Relaxed surfaces of GeP3MgLi3 (Cc)

Miller indices refer to the conventional cell with roughly a = 7.2 Å, b = 12.2 Å, c = 8.0 Å, beta = 123.6°. A slab's termination, or an adsorbate's site, needn't be the most stable one. Unless it was free, the lattice is the bulk crystal's, which may come from another functional.

A (010) slab (4 Ge, 12 Li, 4 Mg and 12 P atoms), relaxed in r2SCAN:
32
Lattice="7.2131 0 0 2.8172 6.664 0 0 0 24.852" pbc="T T F"
Li 2.643 1.808 7.041
Li 7.638 5.002 7.138
P 5.458 6.022 7.268
P 7.565 2.616 7.476
Li 5.338 3.614 7.846
Mg 0.469 0.214 8.089
P 3.693 2.443 9.316
Ge 6.382 6.634 9.282
Ge 8.603 3.301 9.395
P 8.686 5.755 9.379
Mg 5.179 3.434 11.191
P 5.332 5.967 11.248
Li 0.096 0.112 11.317
P 7.61 2.674 11.434
Li 2.637 1.69 11.492
Li 7.646 5.176 11.567
Li 4.04 5.176 13.285
Li 6.244 1.69 13.36
P 4.004 2.674 13.418
Li 3.703 0.112 13.535
P 8.938 5.967 13.604
Mg 1.572 3.434 13.661
P 7.3 2.443 15.536
Ge 4.996 3.301 15.457
P 5.08 5.755 15.473
Ge 9.989 6.634 15.57
Mg 4.075 0.214 16.763
Li 1.731 3.614 17.006
P 3.958 2.616 17.376
P 9.065 6.022 17.584
Li 4.031 5.002 17.714
Li 6.25 1.808 17.811

A (10-2) slab (12 Ge, 36 Li, 12 Mg and 36 P atoms), relaxed in r2SCAN with the first 32 atoms held:
96
Lattice="12.0422 0 0 0 12.2174 0 0 0 24.4361" pbc="T T F"
Ge 12.036 0.044 11.232
P 4.768 1.892 11.224
P 10.867 2.062 11.216
Li 3.257 3.897 11.152
Mg 0.234 4.306 11.236
Li 6.237 4.25 11.204
P 4.446 6.085 11.236
P 10.467 6.132 11.236
Mg 6.255 7.911 11.236
Li 0.216 7.967 11.204
Li 9.278 8.32 11.152
P 4.846 10.155 11.216
P 10.79 10.326 11.224
Ge 6.015 12.174 11.232
Li 9.171 3.958 11.289
Li 3.15 8.259 11.289
Li 6.261 2.212 13.147
Li 0.239 10.006 13.147
P 7.45 0.024 13.232
Mg 3.238 1.802 13.231
Li 9.241 1.859 13.2
P 1.829 4.046 13.212
P 7.772 4.217 13.219
Ge 2.998 6.065 13.228
Ge 9.019 6.152 13.228
P 1.751 8.001 13.219
P 7.85 8.171 13.212
Li 3.22 10.359 13.2
Mg 9.259 10.415 13.231
P 1.429 12.194 13.232
Li 0.133 2.151 13.284
Li 6.154 10.067 13.284
Li 9.264 3.856 6.94
Li 3.243 8.361 6.94
Li 3.067 3.919 7.016
Li 9.088 8.299 7.016
P 4.879 2.089 7.129
P 10.9 10.129 7.129
P 10.896 1.922 7.164
P 4.291 6.123 7.201
P 10.312 6.094 7.201
P 4.875 10.295 7.164
Ge 5.662 0.089 7.641
Li 11.964 4.317 7.602
Li 5.943 7.9 7.602
Ge 11.683 12.128 7.641
Mg 5.926 4.357 7.698
Mg 11.947 7.86 7.698
P 7.923 4.049 9.116
P 1.902 8.168 9.116
Mg 9.308 1.812 9.179
Li 3.25 1.895 9.159
Li 0.318 2.203 9.18
P 1.808 4.193 9.169
Ge 3.098 6.129 9.193
Ge 9.119 6.088 9.193
P 7.829 8.024 9.169
Li 6.339 10.015 9.18
Li 9.271 10.323 9.159
Mg 3.286 10.405 9.179
P 1.411 0.01 9.278
Li 6.23 2.147 9.327
Li 0.209 10.07 9.327
P 7.432 12.207 9.278
Li 9.336 3.935 15.095
Li 3.315 8.282 15.095
P 4.408 6.111 15.179
P 10.429 6.106 15.179
Ge 6.087 0.016 15.27
P 4.839 2.012 15.283
P 10.894 1.983 15.336
Li 3.187 3.936 15.274
Li 0.261 4.249 15.28
Mg 6.245 4.253 15.267
Mg 0.224 7.964 15.267
Li 6.282 7.969 15.28
Li 9.208 8.282 15.274
P 4.873 10.235 15.336
P 10.86 10.205 15.283
Ge 0.066 12.201 15.27
Mg 8.905 1.744 16.739
Mg 2.884 10.474 16.739
Ge 2.641 6.114 16.818
Ge 8.662 6.103 16.818
Li 2.92 1.814 16.86
Li 8.941 10.403 16.86
P 1.259 0.012 17.261
P 7.858 4.047 17.262
P 1.837 8.171 17.262
P 7.28 12.205 17.261
Li 0.206 2.274 17.44
P 1.865 4.158 17.353
P 7.886 8.06 17.353
Li 6.227 9.943 17.44
Li 6.064 2.173 17.519
Li 0.043 10.045 17.519

A (001) slab (4 Ge, 12 Li, 4 Mg and 12 P atoms), relaxed in r2SCAN with the first 16 atoms held:
32
Lattice="7.0995 0 0 -3.4129 6.2253 0 0 0 26.01" pbc="T T F"
Li 4.644 0.075 10.537
Li 4.901 3.936 10.482
P 2.536 4.237 11.209
P 6.004 1.863 11.376
P -1.141 6.015 11.412
Ge -3.371 6.211 12.071
Li 3.345 2.001 12.17
Mg 0.196 3.869 12.206
Li 5.636 1.868 13.804
Li -1.039 6.012 13.859
P 3.624 6.165 14.531
P 3.288 1.839 14.698
P -0.149 3.795 14.734
Ge 1.095 1.935 15.393
Mg 4.426 3.937 15.528
Li 1.274 5.8 15.492
Li 3.782 2.139 7.043
Li -0.005 4.253 7.037
P 1.432 2.433 7.923
P 4.722 4.229 8.022
P 1.266 6.197 8.032
Ge 2.493 4.324 8.736
Mg 2.174 0.171 8.849
Li -0.94 1.975 8.786
Li 3.426 1.585 17.113
Li -0.153 3.959 17.162
P 1.129 1.876 17.866
P 4.532 3.697 18.129
P 1.114 5.73 18.224
Mg 5.832 1.563 18.533
Ge 2.274 3.802 18.715
Li -1.389 5.842 18.732
